Relaxed structures from a DFT study of the aqueous cleavage of the Si-H bond of Si(GeH3)2F-H (a cluster model of SiGe) by water; 3 further explicit waters

They can include metastable forms and fragments. Learned potentials proposed many of the starting structures.

The reactants' complex (1 F, 2 Ge, 15 H, 4 O and 1 Si atoms, singlet), relaxed in B3LYP-D4 in a continuum of water:
23
pbc="F F F"
F -0.086 -1.01 -3.199
Si 0.178 -0.774 -1.57
Ge 2.54 -0.439 -1.393
Ge -0.694 -2.751 -0.546
H -0.618 0.445 -1.302
O 0.909 2.438 0.995
O -1.806 2.772 0.768
O -2.219 0.181 1.611
O 0.433 -0.222 1.031
H 3.149 -1.37 -0.326
H 3.235 -0.737 -2.741
H 2.866 1.017 -1.001
H -0.858 -3.871 -1.599
H -2.078 -2.489 0.085
H 0.248 -3.267 0.559
H 1.327 2.638 0.144
H -0.048 2.667 0.878
H 0.722 0.728 1.077
H -2.195 3.378 1.417
H -2.062 1.866 1.072
H -2.73 -0.386 1.013
H -1.28 -0.086 1.464
H 1.065 -0.727 1.563

The products' complex (1 F, 2 Ge, 15 H, 4 O and 1 Si atoms, singlet), relaxed in B3LYP-D4 in a continuum of water:
23
pbc="F F F"
F -2.482 -1.965 -1.282
Si -1.107 -1.346 -0.631
Ge -0.381 -2.889 1.046
Ge 0.391 -0.935 -2.458
H 3.001 0.141 0.978
O 0.724 3.089 0.743
O -0.051 0.963 2.327
O -1.51 0.06 0.12
O -1.111 2.337 -1.126
H 0.914 -2.366 1.696
H -0.098 -4.271 0.425
H -1.457 -3.045 2.139
H 1.753 -0.464 -1.913
H 0.608 -2.215 -3.289
H -0.176 0.166 -3.38
H 0.52 3.92 1.2
H -0.658 2.156 -1.965
H -0.598 0.556 1.619
H 0.69 0.35 2.445
H 0.504 2.375 1.392
H -1.419 0.924 -0.394
H -0.413 2.699 -0.521
H 2.357 -0.238 0.833

The products' complex (1 F, 2 Ge, 15 H, 4 O and 1 Si atoms, singlet), relaxed in B3LYP-D4 in a continuum of water:
23
pbc="F F F"
F -2.498 -1.95 -1.197
Si -1.059 -1.375 -0.649
Ge -0.313 -2.882 1.053
Ge 0.339 -1.122 -2.581
H 2.531 0.379 0.797
O 0.662 3.153 1.045
O -0.223 0.943 2.448
O -1.357 0.075 0.063
O -0.766 2.333 -1.129
H 1.044 -2.401 1.601
H -0.141 -4.306 0.49
H -1.327 -2.927 2.215
H 1.748 -0.669 -2.157
H 0.459 -2.459 -3.338
H -0.254 -0.065 -3.535
H 0.313 3.954 1.466
H -0.159 2.165 -1.867
H -0.648 0.537 1.659
H 0.506 0.344 2.67
H 0.389 2.409 1.637
H -1.181 0.927 -0.45
H -0.205 2.717 -0.406
H 2.14 0.221 0.163

An intermediate (1 F, 2 Ge, 15 H, 4 O and 1 Si atoms, singlet), relaxed in B3LYP-D4 in a continuum of water:
23
pbc="F F F"
F -2.566 2.122 -1.156
Si -1.121 1.079 -1.143
Ge -2.428 -0.875 -1.643
Ge -0.731 1.608 1.17
H -0.542 1.897 -2.246
O 2.382 -1.149 1.772
O 2.649 0.756 0.172
O 0.449 0.03 -1.123
O 0.586 -2.134 0.372
H -3.888 -0.6 -2.087
H -2.528 -1.807 -0.406
H -1.788 -1.748 -2.756
H -0.324 0.378 2.017
H 0.418 2.635 1.357
H -1.97 2.225 1.865
H 2.555 -0.292 1.173
H 2.042 -0.842 2.631
H 1.827 0.562 -0.377
H 2.483 1.62 0.583
H 0.46 -1.336 -0.235
H 0.719 -0.228 -2.018
H 1.58 -1.64 1.26
H -0.266 -2.259 0.819
